Relaxed structures from a DFT study of interstitial H in amorphous In-Ga-Zn oxide (In:Ga:Zn = 1:2:1)

They can include metastable forms and reference structures, such as a clean host or a free molecule. Learned potentials proposed many of the starting structures, and made any amorphous part.

A periodic cell (Ga36In18O99Zn18), relaxed in r2SCAN:
171
Lattice="12.9293 0 0 0 12.9293 0 0 0 12.9293" pbc="T T T"
O 6.18 11.241 0.103
In 5.633 5.135 0.178
Zn 12.454 7.353 0.264
In 9.403 5.645 0.49
Ga 4.761 12.449 0.485
O 4.464 7.354 0.573
Ga 2.435 10.775 0.626
In 5.254 9.321 0.727
Ga 7.86 11.942 0.687
O 0.832 4.113 0.882
O 3.674 4.711 1.008
O 11.421 8.938 0.974
O 0.614 0.532 1.121
Ga 11.995 1.471 1.392
O 9.165 7.522 1.395
O 0.993 7.77 1.369
O 10.296 0.868 1.48
O 5.018 1.009 1.52
In 2.682 6.69 1.54
O 4.055 10.965 1.613
O 1.184 10.756 1.933
O 6.127 4.78 2.201
O 9.221 4.786 2.396
O 7.545 2.179 2.493
Ga 10.43 8.642 2.541
O 7.781 12.356 2.506
Zn 7.747 8.046 2.562
O 6.018 8.783 2.58
Zn 0.422 9.092 2.633
Ga 0.78 12.428 2.632
Ga 0.885 3.618 2.702
O 8.934 9.7 2.814
O 12.385 2.444 2.9
Ga 7.629 3.956 2.886
Zn 9.115 1.115 2.953
Ga 6.108 1.107 3.093
O 2.527 2.926 3.171
In 4.25 4.374 3.212
O 3.225 6.172 3.439
O 11.126 7.08 3.406
Zn 3.676 11.504 3.442
O 12.168 12.725 3.532
O 0.449 5.062 3.677
O 11.714 9.549 3.73
O 2.207 12.813 3.719
Ga 9.736 5.914 3.767
Ga 8.353 11.096 3.803
O 4.94 2.477 3.891
O 4.769 0.005 4.103
Ga 3.27 1.465 4.124
O 8.463 7.17 4.193
O 0.983 8.133 4.335
Ga 5.637 9.259 4.317
Ga 11.861 1.503 4.567
O 10.019 1.72 4.569
O 3.964 9.976 4.567
O 7.663 4.146 4.718
O 6.77 10.675 4.724
Ga 12.087 7.854 4.848
O 6.985 1.032 4.936
O 9.551 11.873 4.936
In 1.748 6.076 4.989
In 11.629 11.248 5.011
Zn 12.094 4.634 5.109
O 10.227 4.922 5.202
O 4.843 4.755 5.346
O 6.098 7.875 5.427
In 2.288 9.271 5.549
O 12.642 2.879 5.605
In 6.116 3.026 5.566
O 0.842 10.811 5.666
In 5.956 12.288 5.78
O 2.486 1.494 5.857
O 12.727 6.325 5.95
Zn 4.814 6.581 5.916
Ga 7.869 7.482 5.864
Zn 1.447 12.716 5.887
O 12.352 0.331 6.037
In 8.822 0.791 6.008
O 3.028 7.37 6.11
Ga 8.815 4.331 6.243
O 2.078 4.445 6.358
O 11.221 8.398 6.361
Ga 1.312 2.812 6.473
O 8.031 5.96 6.912
O 7.761 2.795 6.98
Zn 3.817 4.382 7.078
O 8.166 8.843 7.099
O 11.352 11.134 7.161
O 7.587 12.45 7.155
O 4.567 12.367 7.322
O 4.939 2.76 7.396
Ga 11.413 0.013 7.617
O 2.448 9.542 7.697
O 9.989 1.167 7.751
In 12.265 7.074 7.839
O 1.651 12.347 7.847
O 4.842 8.717 7.875
In 10.178 9.383 7.875
In 0.591 10.574 7.915
O 9.728 4.29 7.953
O 4.297 6.028 8.019
Ga 3.169 7.655 8.065
Zn 4.213 10.583 8.148
Ga 4.497 1.088 8.152
Ga 6.635 8.703 8.211
O 1.015 2.551 8.346
O 1.428 6.943 8.466
Ga 6.849 2.862 8.597
Ga 8.811 5.965 8.626
Ga 7.84 11.631 8.719
O 10.223 7.298 8.788
O 12.231 9.131 8.761
Ga 9.845 2.683 8.859
Ga 1.163 0.727 8.985
O 6.572 10.342 9.021
O 12.302 0.105 9.198
O 6.044 1.311 9.179
O 9.473 10.867 9.188
Zn 12.754 3.846 9.299
O 7.18 7.244 9.264
O 3.127 1.169 9.425
O 6.926 4.5 9.411
Zn 5.589 5.874 9.38
O 12.181 5.683 9.548
O 11.335 2.724 9.924
O 8.349 2.487 10.014
O 4.119 10.95 10.146
O 3.152 8 10.199
O 1.143 10.437 10.307
Zn 2.267 2.694 10.371
O 9.168 5.555 10.422
In 1.149 6.413 10.418
O 7.731 12.156 10.516
Ga 10.791 6.609 10.629
Ga 12.511 9.509 10.557
Ga 2.794 9.765 10.664
Zn 3.629 12.718 10.73
Ga 11.929 1.173 10.788
O 0.902 1.169 10.884
O 1.164 4.22 10.932
Zn 6.171 10.657 10.937
Ga 9.652 11.588 10.949
In 6.926 1.108 11.064
Ga 7.894 4.185 11.125
O 4.978 5.881 11.208
O 12.559 7.773 11.219
O 10.363 0.333 11.283
In 7.637 7.548 11.281
O 11.175 10.423 11.376
O 9.66 7.976 11.544
Ga 3.871 7.219 11.721
O 5.057 0.518 11.797
O 6.126 8.857 11.765
O 6.299 3.267 12.009
O 2.276 6.216 12.207
O 3.003 2.605 12.253
O 7.497 5.83 12.434
O 9.131 3.741 12.491
Zn 12.296 4.104 12.467
O 11.345 5.8 12.472
O 3.079 9.458 12.483
O 11.8 2.253 12.59
Ga 10.206 9.388 12.624
O 8.989 10.811 12.643
O 2.891 12.343 12.637
Zn 1.785 1.062 12.668
In 9.597 1.781 12.683
Ga 2.296 4.306 12.695
O 7.856 0.687 12.865
Zn 4.873 2.244 12.876

A periodic cell (Ga36In18O99Zn18), relaxed in r2SCAN:
171
Lattice="12.9293 0 0 0 12.9293 0 0 0 12.9293" pbc="T T T"
In 5.559 4.992 0.097
Zn 12.444 7.351 0.236
In 9.371 5.692 0.484
Ga 4.869 12.411 0.498
O 4.313 7.522 0.61
Ga 2.385 10.895 0.567
O 6.324 11.185 0.604
Zn 6.664 2.181 0.756
In 5.287 9.355 0.833
Ga 7.968 11.955 0.796
O 0.818 4.123 0.882
O 11.399 8.937 0.945
O 0.647 0.626 1.111
O 3.621 4.821 1.07
Ga 12.011 1.552 1.343
O 10.305 0.951 1.415
O 9.124 7.568 1.407
O 0.927 7.718 1.427
O 5.33 0.926 1.512
In 2.658 6.731 1.624
O 3.981 10.958 1.579
O 1.134 10.821 1.891
O 6.087 4.595 2.116
O 9.18 4.861 2.417
O 7.537 2.217 2.509
Ga 10.421 8.668 2.515
Zn 7.745 8.073 2.618
Zn 0.406 9.143 2.592
Ga 0.759 12.487 2.603
O 7.942 12.461 2.615
Ga 0.862 3.629 2.684
O 5.975 8.687 2.662
O 8.928 9.73 2.834
Zn 9.201 1.141 2.942
O 12.35 2.48 2.898
Ga 7.634 4.021 2.942
In 4.196 4.27 3.149
Ga 6.127 0.959 3.231
O 2.496 2.903 3.161
O 11.088 7.103 3.396
Zn 3.633 11.478 3.417
O 3.326 6.2 3.531
O 12.15 12.76 3.518
O 0.458 5.08 3.659
O 11.709 9.571 3.704
O 2.207 12.83 3.687
Ga 9.707 5.963 3.81
O 4.919 2.389 3.889
Ga 8.405 11.113 3.867
Ga 3.241 1.449 4.146
O 4.769 12.842 4.154
O 8.397 7.167 4.253
O 0.964 8.13 4.315
Ga 5.638 9.306 4.351
Ga 11.862 1.52 4.564
O 10.011 1.733 4.582
O 3.945 9.979 4.577
O 6.793 10.694 4.734
O 7.619 4.143 4.75
Ga 12.06 7.879 4.821
O 6.978 1.017 4.974
In 1.687 6.074 5.024
In 11.662 11.263 5.003
O 9.586 11.858 5.025
Zn 12.062 4.631 5.076
O 10.191 4.908 5.202
Zn 4.632 6.603 5.18
O 4.815 4.714 5.274
O 6.001 7.871 5.427
In 2.258 9.253 5.535
O 12.651 2.897 5.596
In 6.073 3.007 5.577
O 0.838 10.824 5.615
O 2.476 1.487 5.87
O 12.666 6.331 5.916
Ga 7.748 7.456 5.919
In 5.952 12.25 5.851
Zn 1.443 12.71 5.894
O 12.359 0.349 6.025
In 8.825 0.779 6.027
O 3.044 7.337 6.086
Ga 8.79 4.333 6.273
O 2.097 4.442 6.321
O 11.118 8.371 6.306
Ga 1.317 2.826 6.486
O 7.731 2.79 6.994
O 7.968 5.936 6.951
Zn 3.848 4.524 7.06
O 8.054 8.838 7.125
O 11.385 11.133 7.158
O 7.588 12.436 7.175
O 4.535 12.384 7.334
O 4.918 2.793 7.391
Ga 11.426 0.018 7.603
O 2.369 9.502 7.646
O 9.993 1.16 7.746
In 12.191 7.059 7.811
In 10.119 9.357 7.83
O 1.668 12.322 7.83
O 4.777 8.742 7.949
In 0.538 10.57 7.906
O 9.699 4.283 7.961
Ga 3.158 7.595 8.036
Ga 4.457 1.116 8.145
Zn 4.033 10.598 8.086
O 4.07 5.939 8.303
Ga 6.562 8.739 8.294
O 1.027 2.561 8.354
O 1.36 6.956 8.394
Ga 6.802 2.894 8.599
Ga 8.752 5.971 8.663
O 12.156 9.076 8.695
Ga 7.877 11.62 8.743
O 10.134 7.302 8.792
Ga 9.822 2.671 8.854
Ga 1.206 0.711 8.976
O 6.571 10.386 9.112
O 12.333 0.117 9.163
O 5.992 1.354 9.188
O 9.489 10.806 9.163
Zn 12.692 3.865 9.269
O 7.114 7.255 9.328
O 3.128 1.168 9.44
Zn 5.541 5.887 9.435
O 6.87 4.497 9.47
O 12.106 5.701 9.493
O 11.316 2.7 9.911
O 8.354 2.49 10.04
O 3.887 10.935 10.033
O 3.02 7.977 10.218
O 0.992 10.454 10.17
Zn 2.195 2.754 10.346
O 9.168 5.495 10.426
In 1.131 6.411 10.354
O 7.981 12.335 10.437
Ga 12.42 9.459 10.484
Ga 10.742 6.61 10.623
Ga 2.61 9.748 10.598
Ga 12.008 1.174 10.759
Zn 3.562 12.722 10.759
O 0.945 1.139 10.877
O 0.988 4.265 10.899
Zn 5.819 10.752 10.875
Ga 9.7 11.597 10.922
In 6.872 1.051 11.02
Ga 7.936 4.165 11.129
O 12.512 7.75 11.19
O 10.504 0.289 11.319
O 4.983 6.006 11.295
O 11.13 10.37 11.347
In 7.482 7.604 11.358
O 9.549 7.951 11.57
O 5.335 12.648 11.584
Ga 3.768 7.285 11.77
O 6.012 8.999 11.788
O 2.969 2.736 12.133
O 6.409 3.169 12.055
O 2.224 6.201 12.191
Zn 12.352 4.165 12.366
O 2.806 9.535 12.409
In 9.693 1.792 12.534
O 11.838 2.313 12.543
O 7.446 5.829 12.457
O 11.297 5.815 12.462
O 9.08 3.725 12.585
Ga 10.154 9.372 12.61
Zn 1.874 1.243 12.716
Ga 2.295 4.34 12.712
O 9.05 10.884 12.673
O 2.962 12.506 12.689
O 7.866 0.736 12.888

A periodic cell (Ga36HIn18O99Zn18, charge +1), relaxed in r2SCAN:
172
Lattice="12.9293 0 0 0 12.9293 0 0 0 12.9293" pbc="T T T"
In 5.609 5.037 0.153
Zn 12.474 7.346 0.247
In 9.436 5.686 0.51
Ga 4.713 12.576 0.499
O 4.406 7.41 0.57
Ga 2.424 10.888 0.643
Ga 7.803 11.956 0.642
In 5.171 9.392 0.673
Zn 6.678 2.197 0.767
O 0.841 4.01 0.856
O 11.447 8.942 0.966
O 0.613 0.561 1.106
O 3.634 4.759 1.07
Ga 11.972 1.495 1.325
O 10.261 0.907 1.359
O 9.18 7.597 1.354
O 0.997 7.735 1.392
O 5.31 0.982 1.559
In 2.703 6.701 1.591
O 4.049 11.083 1.626
O 1.175 10.793 1.945
O 6.103 4.59 2.154
O 9.217 4.858 2.429
O 7.553 2.197 2.517
Zn 7.76 8.102 2.532
Ga 10.457 8.666 2.534
O 6.037 8.876 2.492
O 7.768 12.376 2.474
Zn 0.441 9.102 2.618
Ga 0.741 12.466 2.627
Ga 0.856 3.58 2.681
O 8.96 9.723 2.813
Zn 9.19 1.096 2.901
O 12.336 2.436 2.867
Ga 7.672 4.008 2.933
Ga 6.115 0.946 3.246
O 2.49 2.87 3.192
In 4.19 4.247 3.152
O 11.111 7.098 3.414
O 3.342 6.19 3.514
Zn 3.597 11.484 3.472
O 12.122 12.728 3.517
O 0.46 5.056 3.631
O 11.737 9.557 3.723
Ga 9.727 5.959 3.822
Ga 8.358 11.115 3.779
O 2.158 12.822 3.751
O 4.918 2.389 3.906
Ga 3.243 1.432 4.192
O 8.404 7.176 4.183
Ga 5.635 9.319 4.23
O 4.729 12.86 4.199
O 0.99 8.116 4.329
Ga 11.846 1.497 4.547
O 9.998 1.733 4.542
O 3.92 9.912 4.505
O 7.646 4.155 4.738
O 6.774 10.696 4.697
Ga 12.087 7.869 4.842
O 9.548 11.905 4.898
O 6.979 0.994 4.96
In 1.691 6.061 4.995
In 11.622 11.242 5.01
Zn 12.078 4.619 5.075
O 10.21 4.92 5.225
Zn 4.633 6.617 5.151
O 4.822 4.725 5.281
O 6.019 7.879 5.298
In 6.091 3.026 5.531
O 12.667 2.871 5.554
In 2.28 9.237 5.575
O 0.818 10.78 5.682
Ga 7.754 7.453 5.849
O 2.502 1.467 5.927
O 12.687 6.314 5.928
In 5.959 12.229 5.852
Zn 1.421 12.689 5.897
O 12.334 0.327 6.027
In 8.831 0.775 5.997
O 3.046 7.306 6.101
Ga 8.797 4.332 6.272
O 2.089 4.43 6.301
O 11.211 8.402 6.352
Ga 1.316 2.813 6.474
O 7.987 5.949 6.921
O 7.717 2.799 6.972
Zn 3.831 4.555 7.036
O 8.088 8.807 7.084
O 11.278 11.13 7.137
O 7.61 12.42 7.152
O 4.918 2.796 7.38
O 4.555 12.329 7.354
Ga 11.381 0 7.599
O 9.959 1.161 7.745
O 2.45 9.515 7.693
In 12.235 7.087 7.825
O 1.667 12.312 7.839
O 4.819 8.643 7.93
In 10.134 9.367 7.855
In 0.588 10.552 7.932
O 9.68 4.272 7.979
Ga 3.185 7.571 8.048
Ga 4.436 1.079 8.106
Ga 6.607 8.659 8.246
Zn 4.188 10.527 8.18
O 1 2.554 8.338
O 4.062 5.896 8.349
O 1.383 6.989 8.439
Ga 6.619 2.939 8.46
Ga 8.792 5.975 8.637
Ga 7.814 11.605 8.722
O 10.174 7.311 8.784
O 12.188 9.149 8.761
Ga 1.165 0.714 8.943
Ga 9.79 2.659 8.877
O 6.516 10.337 8.992
O 12.313 0.055 9.15
O 6.033 1.32 9.102
O 9.417 10.808 9.206
Zn 12.677 3.859 9.266
O 7.16 7.2 9.302
O 3.111 1.17 9.396
Zn 5.59 5.836 9.412
O 6.902 4.415 9.464
O 12.127 5.703 9.5
O 11.328 2.664 9.877
O 8.492 2.447 10.241
O 4.084 10.961 10.175
Zn 2.174 2.74 10.304
O 3.1 7.987 10.27
O 1.121 10.428 10.315
O 9.162 5.524 10.429
In 1.138 6.391 10.379
O 7.689 12.169 10.508
Ga 10.78 6.609 10.63
Ga 12.486 9.495 10.562
Ga 11.962 1.118 10.729
Ga 2.764 9.749 10.701
Zn 3.502 12.702 10.708
O 0.916 1.11 10.844
In 6.914 1.141 10.948
O 1.005 4.23 10.897
Zn 6.134 10.652 10.906
Ga 9.652 11.527 10.944
O 10.399 0.256 11.23
Ga 7.971 4.161 11.17
O 12.56 7.757 11.207
O 5.02 5.87 11.264
In 7.595 7.519 11.332
O 11.135 10.372 11.398
O 9.629 7.949 11.546
Ga 3.833 7.148 11.735
O 4.945 0.77 11.758
O 6.149 8.901 11.788
H 4.47 1.632 11.905
O 2.98 2.646 12.106
O 6.444 3.225 12.092
O 2.259 6.137 12.186
Zn 12.357 4.106 12.365
In 9.67 1.796 12.47
O 11.833 2.237 12.505
O 7.499 5.817 12.498
O 11.354 5.795 12.46
O 3.068 9.563 12.529
O 9.14 3.746 12.627
O 8.944 10.81 12.645
Zn 1.766 1.201 12.671
Ga 2.325 4.27 12.709
Ga 10.159 9.342 12.657
O 2.907 12.46 12.653
O 7.825 0.754 12.828
O 6.093 11.382 12.914

A periodic cell (Ga36HIn18O99Zn18, charge +1), relaxed in HSE06:
172
Lattice="12.9293 0 0 0 12.9293 0 0 0 12.9293" pbc="T T T"
In 5.621 4.999 0.144
Zn 12.461 7.348 0.247
In 9.426 5.642 0.497
Ga 4.726 12.573 0.511
O 4.358 7.446 0.581
Ga 2.436 10.905 0.65
Ga 7.819 11.944 0.628
In 5.171 9.393 0.677
Zn 6.681 2.167 0.769
O 0.848 4.017 0.871
O 11.417 8.936 0.958
O 0.624 0.552 1.11
O 3.646 4.781 1.075
Ga 12.003 1.501 1.337
O 10.296 0.915 1.384
O 9.183 7.511 1.401
O 0.991 7.713 1.401
O 5.32 0.971 1.579
In 2.703 6.706 1.615
O 4.061 11.09 1.628
O 1.187 10.791 1.943
O 6.099 4.565 2.145
O 9.205 4.812 2.411
O 7.839 12.342 2.447
O 7.547 2.18 2.525
Zn 7.747 8.064 2.537
Ga 10.444 8.633 2.527
O 6.035 8.874 2.486
Zn 0.44 9.096 2.62
Ga 0.746 12.458 2.629
Ga 0.868 3.591 2.697
O 8.95 9.673 2.833
Zn 9.177 1.041 2.905
O 12.37 2.424 2.881
Ga 7.659 3.986 2.949
O 2.509 2.889 3.19
In 4.2 4.263 3.17
Ga 6.082 1.002 3.28
O 11.105 7.088 3.431
O 3.326 6.181 3.523
Zn 3.612 11.502 3.477
O 12.134 12.716 3.523
O 0.464 5.05 3.658
O 11.729 9.542 3.719
O 2.164 12.831 3.738
Ga 9.715 5.942 3.787
Ga 8.36 11.086 3.769
O 4.912 2.413 3.945
Ga 3.227 1.447 4.201
O 8.385 7.134 4.185
Ga 5.63 9.327 4.22
O 4.721 12.887 4.218
O 0.984 8.112 4.341
O 9.999 1.696 4.532
O 3.911 9.91 4.49
Ga 11.845 1.494 4.551
O 7.622 4.143 4.746
O 6.756 10.716 4.677
Ga 12.082 7.864 4.847
O 9.545 11.878 4.89
O 6.976 1 4.971
In 1.684 6.056 5.016
In 11.621 11.232 4.996
Zn 12.064 4.623 5.092
O 10.189 4.897 5.188
Zn 4.627 6.625 5.177
O 4.821 4.735 5.296
O 6.018 7.889 5.285
O 12.646 2.87 5.573
In 6.081 3.04 5.585
In 2.281 9.236 5.562
O 0.82 10.77 5.677
Ga 7.749 7.456 5.842
O 2.467 1.478 5.914
O 12.684 6.315 5.946
In 5.963 12.243 5.851
Zn 1.406 12.691 5.895
O 12.336 0.323 6.015
In 8.834 0.749 5.978
O 3.031 7.312 6.102
Ga 8.789 4.348 6.265
O 2.086 4.429 6.315
O 11.223 8.402 6.362
Ga 1.298 2.821 6.482
O 7.992 5.965 6.921
O 7.724 2.813 6.984
Zn 3.833 4.536 7.057
O 8.088 8.804 7.08
O 11.283 11.13 7.116
O 7.612 12.418 7.147
O 4.931 2.79 7.401
O 4.57 12.347 7.353
Ga 11.391 12.923 7.582
O 9.973 1.161 7.7
O 2.455 9.52 7.671
In 12.242 7.105 7.831
In 10.144 9.376 7.846
O 1.637 12.313 7.839
O 4.822 8.654 7.929
In 0.601 10.541 7.907
O 9.689 4.295 7.957
Ga 3.182 7.58 8.046
Ga 4.447 1.094 8.122
Ga 6.609 8.662 8.246
Zn 4.187 10.538 8.178
O 0.991 2.556 8.345
O 4.05 5.911 8.345
Ga 6.729 2.904 8.54
O 1.379 7.016 8.464
Ga 8.803 6.004 8.623
Ga 7.819 11.601 8.714
Ga 9.791 2.663 8.815
O 10.177 7.339 8.785
O 12.202 9.168 8.75
Ga 1.156 0.718 8.944
O 6.537 10.329 9.002
O 12.296 0.085 9.141
O 6.016 1.313 9.132
O 9.431 10.825 9.185
Zn 12.65 3.865 9.273
O 7.155 7.219 9.313
O 3.102 1.158 9.397
Zn 5.562 5.854 9.429
O 6.863 4.447 9.479
O 12.116 5.726 9.492
O 11.287 2.675 9.871
O 8.37 2.472 10.045
O 4.095 10.959 10.176
Zn 2.155 2.744 10.307
O 3.114 7.993 10.293
O 1.139 10.42 10.314
O 9.155 5.549 10.411
In 1.12 6.385 10.381
Ga 12.505 9.499 10.547
O 7.707 12.168 10.497
Ga 10.773 6.621 10.63
Ga 11.944 1.141 10.713
Ga 2.778 9.75 10.71
Zn 3.529 12.705 10.712
O 0.895 1.118 10.839
O 0.97 4.234 10.88
Zn 6.144 10.629 10.909
Ga 9.661 11.547 10.922
In 6.931 1.121 10.951
Ga 7.955 4.168 11.121
O 10.378 0.29 11.222
O 12.555 7.765 11.205
O 5.017 5.88 11.298
In 7.603 7.505 11.335
O 11.154 10.392 11.368
O 9.625 7.96 11.556
O 4.964 0.774 11.775
Ga 3.808 7.133 11.757
O 6.202 8.906 11.834
H 4.494 1.631 11.91
O 2.965 2.661 12.103
O 6.46 3.209 12.098
O 2.243 6.116 12.172
Zn 12.372 4.113 12.366
In 9.697 1.781 12.531
O 11.84 2.241 12.52
O 9.156 3.719 12.528
O 7.504 5.796 12.483
O 11.337 5.792 12.459
O 3.081 9.596 12.532
Ga 10.185 9.371 12.619
O 8.971 10.826 12.622
Zn 1.761 1.192 12.656
Ga 2.335 4.273 12.736
O 2.925 12.472 12.661
O 7.847 0.751 12.818
O 6.105 11.389 12.92

A periodic cell (Ga36In18O99Zn18), relaxed in HSE06:
171
Lattice="12.9293 0 0 0 12.9293 0 0 0 12.9293" pbc="T T T"
In 5.573 4.953 0.086
Zn 12.446 7.37 0.231
In 9.371 5.669 0.493
Ga 4.886 12.399 0.499
O 4.241 7.623 0.604
Ga 2.379 10.906 0.56
O 6.348 11.193 0.635
Zn 6.676 2.149 0.759
Ga 7.994 11.955 0.789
O 0.818 4.143 0.889
O 11.381 8.941 0.939
In 5.344 9.36 0.858
O 0.636 0.617 1.096
O 3.635 4.868 1.065
Ga 12.023 1.569 1.333
O 10.318 0.985 1.41
O 9.137 7.52 1.433
O 5.338 0.91 1.518
O 0.908 7.681 1.466
O 3.994 10.939 1.54
In 2.667 6.761 1.643
O 1.159 10.827 1.914
O 6.077 4.571 2.111
O 9.165 4.842 2.421
O 7.525 2.204 2.522
Ga 10.426 8.648 2.513
Zn 7.763 8.041 2.648
Zn 0.417 9.146 2.601
O 8.012 12.429 2.601
Ga 0.764 12.495 2.595
Ga 0.853 3.656 2.69
O 5.994 8.67 2.67
Zn 9.201 1.127 2.934
O 12.374 2.471 2.897
O 8.936 9.691 2.861
Ga 7.621 4.006 2.952
O 2.498 2.944 3.145
In 4.197 4.287 3.154
Ga 6.097 0.983 3.25
O 11.079 7.099 3.42
Zn 3.65 11.483 3.389
O 3.311 6.198 3.535
O 12.17 12.756 3.529
O 2.242 12.855 3.623
O 0.444 5.082 3.687
O 11.713 9.564 3.708
Ga 9.703 5.949 3.807
O 4.892 2.388 3.904
Ga 8.418 11.092 3.865
Ga 3.204 1.478 4.126
O 4.795 12.821 4.155
O 8.387 7.13 4.276
O 0.96 8.134 4.341
Ga 5.641 9.307 4.349
O 3.936 9.958 4.534
Ga 11.861 1.52 4.563
O 10.012 1.705 4.578
O 6.797 10.691 4.732
O 7.595 4.129 4.757
Ga 12.056 7.88 4.831
O 6.975 1.024 4.982
In 1.675 6.079 5.034
In 11.671 11.261 4.997
O 9.595 11.834 5.029
Zn 12.048 4.636 5.105
O 10.169 4.886 5.195
Zn 4.623 6.603 5.196
O 4.812 4.712 5.27
O 5.998 7.871 5.423
In 2.269 9.255 5.528
O 12.633 2.896 5.608
In 6.057 3.003 5.592
O 0.85 10.827 5.605
O 2.43 1.494 5.832
In 5.961 12.253 5.844
O 12.663 6.335 5.937
Ga 7.737 7.451 5.929
Zn 1.426 12.715 5.902
O 12.352 0.351 6.019
In 8.83 0.753 6.01
O 3.033 7.337 6.091
Ga 8.768 4.337 6.275
O 2.089 4.443 6.316
O 11.117 8.367 6.314
Ga 1.302 2.834 6.484
O 7.708 2.807 7.004
O 7.963 5.938 6.965
Zn 3.84 4.52 7.062
O 8.052 8.825 7.136
O 11.407 11.134 7.151
O 7.593 12.427 7.163
O 4.563 12.387 7.34
O 4.891 2.773 7.377
Ga 11.429 0.017 7.594
O 2.374 9.51 7.626
O 9.989 1.156 7.721
In 12.199 7.071 7.819
In 10.126 9.353 7.825
O 1.657 12.328 7.829
O 4.783 8.746 7.948
In 0.545 10.568 7.885
O 9.685 4.281 7.957
Ga 3.163 7.595 8.039
Zn 4.033 10.601 8.095
Ga 4.464 1.114 8.158
O 4.077 5.941 8.301
Ga 6.564 8.737 8.306
O 1.036 2.565 8.351
O 1.363 6.972 8.417
Ga 6.82 2.897 8.622
Ga 8.771 5.979 8.657
O 12.158 9.075 8.677
Ga 7.888 11.612 8.729
Ga 9.818 2.663 8.832
O 10.136 7.31 8.797
Ga 1.206 0.719 8.972
O 6.588 10.383 9.119
O 9.499 10.804 9.144
O 12.33 0.145 9.15
O 5.982 1.378 9.21
Zn 12.683 3.869 9.271
O 7.103 7.261 9.345
O 3.131 1.156 9.448
O 6.841 4.487 9.506
O 12.098 5.716 9.488
Zn 5.528 5.89 9.464
O 11.306 2.699 9.89
O 8.349 2.493 10.018
O 3.886 10.918 10.05
O 0.979 10.456 10.108
O 3.037 7.989 10.223
Zn 2.187 2.758 10.356
O 9.157 5.509 10.421
In 1.116 6.408 10.355
O 8.019 12.361 10.399
Ga 12.423 9.459 10.462
Ga 10.736 6.615 10.628
Ga 2.581 9.749 10.585
Ga 12.008 1.188 10.747
Zn 3.584 12.714 10.766
O 0.942 1.145 10.87
O 0.972 4.274 10.883
Zn 5.815 10.719 10.872
Ga 9.717 11.61 10.902
In 6.889 1.033 11.012
Ga 7.939 4.164 11.124
O 12.512 7.759 11.183
O 10.518 0.297 11.321
O 4.985 6.025 11.336
O 11.138 10.373 11.324
In 7.494 7.584 11.364
O 9.544 7.961 11.573
O 5.363 12.623 11.588
Ga 3.742 7.283 11.78
O 6.069 9.003 11.83
O 2.95 2.76 12.144
O 6.42 3.158 12.07
O 2.209 6.197 12.174
Zn 12.363 4.18 12.364
O 2.622 9.54 12.387
In 9.709 1.793 12.534
O 11.843 2.327 12.537
O 7.453 5.818 12.465
O 11.284 5.823 12.458
O 9.093 3.718 12.562
Ga 10.166 9.388 12.588
Zn 1.874 1.239 12.71
Ga 2.3 4.359 12.735
O 9.068 10.897 12.652
O 2.98 12.516 12.694
O 7.885 0.733 12.871
